Relaxed structures: R-3m Al4C3(0001) on Fd-3m C(111)

4 cells of Al4C3(0001) on 7 of C(111), with [11-20] along [2-31]; the film is strained by +0.0% and +0.0% in the plane and +0.1% along its normal. The learned potential PET-MAD placed the film on the substrate, for up to three pairs of terminations. DFT then relaxed up to 6 Å on each side of the interface, with the rest of the substrate held and the rest of the film rigid, and the same atoms of each slab alone.

The interface (48 Al, 134 C and 7 H atoms), relaxed in r2SCAN+rVV10:
189
Lattice="-1.2582 6.5379 0 -5.0329 -4.3586 0 0 0 51.84" pbc="T T F"
H -5.031 -1.453 6.617
H -2.515 -1.453 6.617
H -3.773 0.726 6.617
H -1.257 0.726 6.617
H -5.031 2.905 6.617
H -2.515 2.905 6.617
H -1.257 5.085 6.617
C -5.032 -1.453 7.717
C -2.516 -1.453 7.717
C -3.774 0.726 7.717
C -1.258 0.726 7.717
C -5.032 2.905 7.717
C -2.516 2.905 7.717
C -1.258 5.085 7.717
C -5.032 -2.906 8.201
C -3.774 -0.727 8.201
C -1.258 -0.727 8.201
C -5.032 1.452 8.201
C -2.516 1.452 8.201
C -3.774 3.632 8.201
C -1.258 3.632 8.201
C -5.033 -2.906 9.743
C -3.775 -0.727 9.743
C -1.258 -0.727 9.743
C -5.033 1.453 9.743
C -2.516 1.453 9.743
C -3.775 3.632 9.743
C -1.258 3.632 9.743
C -3.774 -2.18 10.255
C -5.033 0 10.255
C -2.516 0 10.255
C -3.774 2.179 10.255
C -1.258 2.179 10.255
C -2.516 4.358 10.255
C -1.258 6.537 10.255
C -3.775 -2.179 11.793
C -5.033 0 11.793
C -2.517 0 11.793
C 0 0 11.793
C -3.775 2.179 11.793
C -1.258 2.179 11.793
C -2.517 4.359 11.793
C -5.033 -1.453 12.307
C -2.517 -1.453 12.307
C -3.775 0.726 12.307
C -1.258 0.726 12.307
C -5.033 2.906 12.307
C -2.517 2.906 12.307
C -1.258 5.085 12.307
C -5.033 -1.453 13.848
C -2.517 -1.453 13.848
C -3.775 0.726 13.848
C -1.258 0.726 13.848
C -5.033 2.906 13.848
C -2.517 2.906 13.848
C -1.258 5.085 13.848
C -5.033 -2.906 14.361
C -3.775 -0.726 14.361
C -1.258 -0.726 14.361
C -5.033 1.453 14.361
C -2.517 1.453 14.361
C -3.775 3.632 14.361
C -1.258 3.632 14.361
C -5.033 -2.906 15.902
C -3.775 -0.726 15.902
C -1.258 -0.726 15.902
C -5.033 1.453 15.902
C -2.517 1.453 15.902
C -3.775 3.632 15.902
C -1.258 3.632 15.902
C -3.775 -2.179 16.416
C -5.033 0 16.416
C -2.517 0 16.416
C 0 0 16.416
C -3.775 2.179 16.416
C -1.258 2.179 16.416
C -2.517 4.359 16.416
C -2.516 4.357 17.95
C -3.773 -2.181 17.95
C -5.033 0 17.98
C -2.514 0.008 17.968
C -0.011 -0.002 17.967
C -3.777 2.181 17.95
C -1.254 2.175 17.967
C -2.511 -1.442 18.448
C -5.023 -1.466 18.469
C -3.768 0.741 18.47
C -1.259 0.729 18.509
C -5.048 2.903 18.451
C -2.511 2.895 18.451
C -1.274 5.083 18.47
C -2.532 -1.457 19.986
C -5.022 2.893 19.988
C -2.513 2.922 19.988
C -5.007 -1.447 20.051
C -3.789 0.746 20.051
C -1.265 5.06 20.052
C -1.256 0.725 20.17
C -3.776 3.633 20.405
C -3.758 -0.716 20.481
C -5.048 1.46 20.481
C -1.257 3.612 20.481
C -4.967 -2.927 20.589
C -1.311 -0.773 20.588
C -2.527 1.521 20.588
Al -3.292 0.038 22.327
Al -5.935 1.488 22.327
Al -0.837 2.833 22.328
Al -3.775 3.632 22.302
C -4.544 -3.052 22.416
C -1.63 -1.078 22.415
C -2.634 1.95 22.416
C -5.032 0 23.023
Al -4.514 -3.128 24.393
Al -1.711 -1.064 24.393
Al -2.583 2.014 24.394
Al -5.033 0.001 24.807
C -3.775 3.633 25.355
C -3.098 0.35 25.56
C -0.665 2.508 25.56
C -1.271 5.86 25.56
Al -3.694 -1.48 26.492
Al -1.259 0.727 26.521
Al -4.421 1.9 26.492
Al -1.952 3.939 26.492
C -3.776 -1.452 28.414
C -1.259 0.727 28.414
C -4.405 1.817 28.414
C -1.888 3.996 28.414
Al -3.146 0.364 28.753
Al -0.63 2.543 28.753
Al -3.775 3.633 28.753
Al -1.259 5.812 28.753
Al -3.775 -1.453 30.574
Al -1.258 0.726 30.574
Al -4.404 1.816 30.574
Al -1.887 3.995 30.574
C -3.146 0.362 30.911
C -0.63 2.542 30.911
C -3.775 3.631 30.911
C -1.259 5.811 30.911
Al -3.147 0.363 32.825
Al -0.63 2.543 32.825
Al -3.776 3.632 32.825
Al -1.259 5.812 32.825
C -3.774 -1.453 33.817
C -1.258 0.727 33.817
C -4.403 1.816 33.817
C -1.887 3.995 33.817
Al -4.402 -3.268 34.81
Al -1.886 -1.089 34.81
Al -5.032 0.001 34.81
Al -2.515 2.18 34.81
C -4.405 -3.268 36.724
C -1.888 -1.089 36.724
C -5.034 0.001 36.724
C -2.517 2.18 36.724
Al -3.775 -1.452 37.062
Al -1.259 0.727 37.062
Al -4.404 1.817 37.062
Al -1.888 3.996 37.062
Al -4.404 -3.269 38.883
Al -1.887 -1.09 38.883
Al -5.033 0 38.883
Al -2.516 2.179 38.883
C -3.775 -1.454 39.221
C -1.259 0.726 39.221
C -4.404 1.815 39.221
C -1.888 3.995 39.221
Al -3.774 -1.458 41.13
Al -1.258 0.722 41.13
Al -4.403 1.811 41.13
Al -1.887 3.991 41.13
C -4.403 -3.272 42.111
C -1.887 -1.093 42.111
C -5.032 -0.003 42.111
C -2.516 2.176 42.111
Al -3.143 0.36 43.118
Al -0.626 2.539 43.118
Al -3.772 3.629 43.118
Al -1.255 5.808 43.118
C -3.148 0.359 45.06
C -0.632 2.539 45.06
C -3.777 3.628 45.06
C -1.261 5.808 45.06
Al -4.406 -3.273 45.298
Al -1.889 -1.093 45.298
Al -5.035 -0.004 45.298
Al -2.519 2.176 45.298

The strained slab of R-3m Al4C3(0001) alone (48 Al and 36 C atoms), relaxed in r2SCAN+rVV10:
84
Lattice="-1.2582 6.5379 0 -5.0329 -4.3586 0 0 0 36" pbc="T T F"
Al -3.147 0.366 6.531
Al -0.631 2.545 6.531
Al -3.776 3.635 6.531
Al -1.26 5.814 6.531
C -4.406 -3.266 6.756
C -1.889 -1.087 6.756
C -5.035 0.003 6.756
C -2.518 2.182 6.756
Al -4.406 -3.266 8.693
Al -1.89 -1.086 8.693
Al -5.035 0.003 8.693
Al -2.519 2.183 8.693
C -3.148 0.367 9.694
C -0.632 2.546 9.694
C -3.777 3.636 9.694
C -1.261 5.815 9.694
Al -3.777 -1.449 10.685
Al -1.261 0.73 10.685
Al -4.407 1.82 10.685
Al -1.89 3.999 10.685
C -3.779 -1.448 12.598
C -1.263 0.731 12.598
C -4.408 1.821 12.598
C -1.892 4 12.598
Al -3.15 0.368 12.936
Al -0.633 2.547 12.936
Al -3.779 3.637 12.936
Al -1.262 5.816 12.936
Al -3.778 -1.449 14.757
Al -1.262 0.73 14.757
Al -4.407 1.819 14.757
Al -1.891 3.999 14.757
C -3.15 0.366 15.094
C -0.633 2.546 15.094
C -3.779 3.635 15.094
C -1.262 5.815 15.094
Al -3.15 0.367 17.008
Al -0.633 2.547 17.008
Al -3.779 3.636 17.008
Al -1.263 5.816 17.008
C -3.778 -1.449 18.001
C -1.261 0.73 18.001
C -4.407 1.82 18.001
C -1.89 3.999 18.001
Al -4.406 -3.264 18.994
Al -1.889 -1.085 18.994
Al -5.035 0.005 18.994
Al -2.519 2.184 18.994
C -4.408 -3.264 20.907
C -1.892 -1.085 20.907
C -5.037 0.005 20.907
C -2.521 2.184 20.907
Al -3.779 -1.448 21.246
Al -1.262 0.731 21.246
Al -4.408 1.821 21.246
Al -1.891 4 21.246
Al -4.407 -3.265 23.067
Al -1.891 -1.086 23.067
Al -5.036 0.003 23.067
Al -2.52 2.183 23.067
C -3.779 -1.45 23.404
C -1.262 0.73 23.404
C -4.408 1.819 23.404
C -1.891 3.999 23.404
Al -3.777 -1.454 25.313
Al -1.261 0.726 25.313
Al -4.407 1.815 25.313
Al -1.89 3.995 25.313
C -4.407 -3.268 26.295
C -1.89 -1.089 26.295
C -5.036 0.001 26.295
C -2.519 2.18 26.295
Al -3.146 0.364 27.302
Al -0.63 2.543 27.302
Al -3.775 3.633 27.302
Al -1.259 5.812 27.302
C -3.152 0.363 29.243
C -0.635 2.542 29.243
C -3.781 3.632 29.243
C -1.264 5.811 29.243
Al -4.409 -3.269 29.481
Al -1.893 -1.09 29.481
Al -5.038 0 29.481
Al -2.522 2.179 29.481
